Relaxed structures: P42/mnm TiO2(101) on Pmmn CrSBr(001)

2 cells of TiO2(101) on 3 of CrSBr(001), with [010] along [010]; the film is strained by +3.5% and −3.1% in the plane and +0.0% along its normal. The learned potential PET-MAD placed the film on the substrate, for up to three pairs of terminations. DFT then relaxed up to 6 Å on each side of the interface, with the rest of the substrate held and the rest of the film rigid, and the same atoms of each slab alone.

The interface (18 Br, 18 Cr, 64 O, 18 S and 32 Ti atoms), relaxed in r2SCAN+rVV10:
150
Lattice="0 4.7459 0 -10.5758 0 0 0 0 56" pbc="T T F"
Br -7.051 2.373 6.823
Br -3.525 2.373 6.823
Br 0 2.373 6.823
Cr -8.813 2.373 8.601
Cr -5.288 2.373 8.601
Cr -1.763 2.373 8.601
S -8.813 0 9.005
S -5.288 0 9.005
S -1.763 0 9.005
S -7.051 2.373 10.213
S -3.525 2.373 10.213
S 0 2.373 10.213
Cr -7.051 0 10.617
Cr -3.525 0 10.617
Cr 0 0 10.617
Br -8.813 0 12.395
Br -5.288 0 12.395
Br -1.763 0 12.395
Br -7.051 2.373 14.797
Br -3.525 2.373 14.797
Br 0 2.373 14.797
Cr -8.813 2.373 16.574
Cr -5.288 2.373 16.574
Cr -1.763 2.373 16.574
S -8.813 0 16.979
S -5.288 0 16.979
S -1.763 0 16.979
S -7.051 2.373 18.187
S -3.525 2.373 18.187
S 0 2.373 18.187
Cr -7.051 0 18.591
Cr -3.525 0 18.591
Cr 0 0 18.591
Br -8.813 0 20.368
Br -5.288 0 20.368
Br -1.763 0 20.368
Br -7.051 2.373 22.771
Br -3.525 2.373 22.771
Br 0 2.373 22.771
Cr -8.813 2.374 24.551
Cr -5.288 2.37 24.552
Cr -1.763 2.375 24.552
S -8.814 0.001 24.959
S -1.763 0.001 24.962
S -5.287 4.743 24.96
S -10.574 2.38 26.163
S -7.051 2.366 26.162
S -3.527 2.371 26.164
Cr -10.572 0.017 26.571
Cr -7.051 4.733 26.567
Cr -3.527 4.741 26.571
Br -1.763 0.05 28.341
Br -5.306 0.011 28.351
Br -8.797 4.684 28.352
O -7.159 2.571 30.444
O -9.82 2.187 30.48
O -4.507 2.158 30.481
O -1.881 2.579 30.523
Ti -8.4 1.383 31.217
Ti -5.736 3.361 31.214
Ti -3.096 1.369 31.272
Ti -0.468 3.381 31.275
O -6.698 0.299 31.854
O -1.411 0.306 31.878
O -4.049 4.437 31.862
O -9.348 4.454 31.869
O -8.268 2.075 32.917
O -5.63 2.679 32.922
O -2.991 2.059 32.961
O -0.339 2.681 32.956
Ti -6.652 1.106 33.566
Ti -1.366 1.103 33.608
Ti -9.283 3.644 33.588
Ti -4.022 3.641 33.591
O -5.105 0.313 34.34
O -7.745 4.441 34.344
O -2.461 4.429 34.346
O -10.389 0.312 34.35
O -1.376 2.047 35.361
O -6.659 2.055 35.351
O -9.303 2.697 35.352
O -4.02 2.699 35.359
Ti -10.38 1.187 36.09
Ti -5.092 1.187 36.09
Ti -7.735 3.56 36.093
Ti -2.447 3.56 36.093
O -8.832 0.303 36.837
O -3.545 0.303 36.837
O -6.187 4.447 36.839
O -0.899 4.447 36.839
O -10.371 2.073 37.834
O -5.083 2.073 37.834
O -7.73 2.674 37.832
O -2.442 2.674 37.832
Ti -8.828 1.187 38.577
Ti -3.54 1.187 38.577
Ti -6.182 3.56 38.579
Ti -0.894 3.56 38.579
O -7.28 0.303 39.323
O -1.992 0.303 39.323
O -9.922 4.447 39.325
O -4.635 4.447 39.325
O -8.818 2.073 40.32
O -3.53 2.073 40.32
O -6.177 2.674 40.318
O -0.889 2.674 40.318
Ti -7.275 1.187 41.063
Ti -1.987 1.187 41.063
Ti -9.918 3.56 41.065
Ti -4.63 3.56 41.065
O -5.728 0.303 41.809
O -0.44 0.303 41.809
O -8.37 4.447 41.811
O -3.082 4.447 41.811
O -7.266 2.073 42.806
O -1.978 2.073 42.806
O -9.912 2.674 42.804
O -4.625 2.674 42.804
Ti -5.723 1.187 43.549
Ti -0.435 1.187 43.549
Ti -8.365 3.56 43.551
Ti -3.077 3.56 43.551
O -9.452 0.323 44.29
O -4.164 0.323 44.29
O -6.81 4.424 44.286
O -1.522 4.424 44.286
O -5.721 2.064 45.301
O -0.433 2.064 45.301
O -8.364 2.679 45.3
O -3.076 2.679 45.3
Ti -9.461 1.282 46.057
Ti -4.173 1.282 46.057
Ti -6.817 3.461 46.061
Ti -1.529 3.461 46.061
O -7.851 0.295 46.701
O -2.563 0.295 46.701
O -10.495 4.449 46.702
O -5.207 4.449 46.702
O -9.4 2.067 47.791
O -4.112 2.067 47.791
O -6.757 2.677 47.788
O -1.469 2.677 47.788
Ti -7.746 0.972 48.387
Ti -2.458 0.972 48.387
Ti -10.387 3.769 48.386
Ti -5.099 3.769 48.386
O -6.303 0.231 49.17
O -1.015 0.231 49.17
O -8.947 4.513 49.172
O -3.659 4.513 49.172

The strained slab of P42/mnm TiO2(101) alone (64 O and 32 Ti atoms), relaxed in r2SCAN+rVV10:
96
Lattice="0 4.7459 0 -10.5758 0 0 0 0 32" pbc="T T F"
O -9.823 2.149 6.655
O -4.535 2.148 6.655
O -7.179 2.599 6.656
O -1.891 2.599 6.656
Ti -8.38 1.391 7.424
Ti -3.091 1.391 7.424
Ti -5.735 3.356 7.423
Ti -0.447 3.357 7.424
O -6.709 0.309 8.041
O -1.421 0.309 8.04
O -9.353 4.439 8.04
O -4.065 4.438 8.04
O -8.277 2.069 9.119
O -2.989 2.069 9.119
O -5.633 2.678 9.119
O -0.345 2.679 9.119
Ti -6.659 1.099 9.764
Ti -1.371 1.1 9.765
Ti -9.302 3.648 9.766
Ti -4.014 3.648 9.766
O -10.397 0.314 10.524
O -5.109 0.313 10.524
O -7.753 4.434 10.524
O -2.465 4.434 10.524
O -6.671 2.051 11.533
O -1.383 2.051 11.533
O -9.315 2.698 11.533
O -4.027 2.698 11.533
Ti -10.392 1.187 12.27
Ti -5.104 1.187 12.27
Ti -7.746 3.56 12.272
Ti -2.458 3.56 12.272
O -8.844 0.303 13.016
O -3.556 0.303 13.016
O -6.199 4.447 13.018
O -0.911 4.447 13.018
O -10.382 2.073 14.014
O -5.095 2.073 14.014
O -7.741 2.674 14.011
O -2.453 2.674 14.011
Ti -8.839 1.187 14.756
Ti -3.551 1.187 14.756
Ti -6.194 3.56 14.758
Ti -0.906 3.56 14.758
O -7.292 0.303 15.502
O -2.004 0.303 15.502
O -9.934 4.447 15.504
O -4.646 4.447 15.504
O -8.83 2.073 16.5
O -3.542 2.073 16.5
O -6.189 2.674 16.498
O -0.901 2.674 16.498
Ti -7.287 1.187 17.242
Ti -1.999 1.187 17.242
Ti -9.929 3.56 17.244
Ti -4.641 3.56 17.244
O -5.739 0.303 17.989
O -0.451 0.303 17.989
O -8.382 4.447 17.99
O -3.094 4.447 17.99
O -7.277 2.073 18.986
O -1.99 2.073 18.986
O -9.924 2.674 18.984
O -4.636 2.674 18.984
Ti -5.734 1.187 19.728
Ti -0.447 1.187 19.728
Ti -8.377 3.56 19.73
Ti -3.089 3.56 19.73
O -9.464 0.323 20.469
O -4.176 0.323 20.469
O -6.822 4.424 20.465
O -1.534 4.424 20.465
O -5.732 2.064 21.481
O -0.444 2.064 21.481
O -8.376 2.679 21.48
O -3.088 2.679 21.48
Ti -9.473 1.282 22.237
Ti -4.185 1.282 22.237
Ti -6.829 3.461 22.241
Ti -1.541 3.461 22.241
O -7.862 0.295 22.881
O -2.574 0.295 22.881
O -10.507 4.449 22.881
O -5.219 4.449 22.881
O -9.412 2.067 23.97
O -4.124 2.067 23.97
O -6.769 2.677 23.967
O -1.48 2.677 23.967
Ti -7.757 0.972 24.567
Ti -2.469 0.972 24.567
Ti -10.399 3.768 24.566
Ti -5.111 3.768 24.566
O -6.315 0.231 25.35
O -1.027 0.231 25.35
O -8.959 4.513 25.351
O -3.671 4.513 25.351
